Relaxed surfaces of CoMn3Pd2 (P4/mmm)

Miller indices refer to the conventional cell with roughly a = 2.9 Å, c = 10.0 Å. A slab's termination, or an adsorbate's site, needn't be the most stable one. Unless it was free, the lattice is the bulk crystal's, which may come from another functional.

A (001) slab (2 Co, 6 Mn and 4 Pd atoms, net moment 28.2 μB), relaxed in r2SCAN with the first 6 atoms held:
12
Lattice="3.0062 0 0 0 3.0062 0 0 0 31.1635" pbc="T T F"
Mn 0 0 12.016
Co 1.503 1.503 13.385
Mn 0 0 14.754
Pd 1.503 1.503 16.409
Mn 0 0 18.02
Pd 1.503 1.503 19.63
Pd 1.503 1.503 7.25
Mn 0 0 8.737
Pd 1.503 1.503 10.377
Mn 0 0 21.283
Co 1.503 1.503 22.656
Mn 0 0 24.01
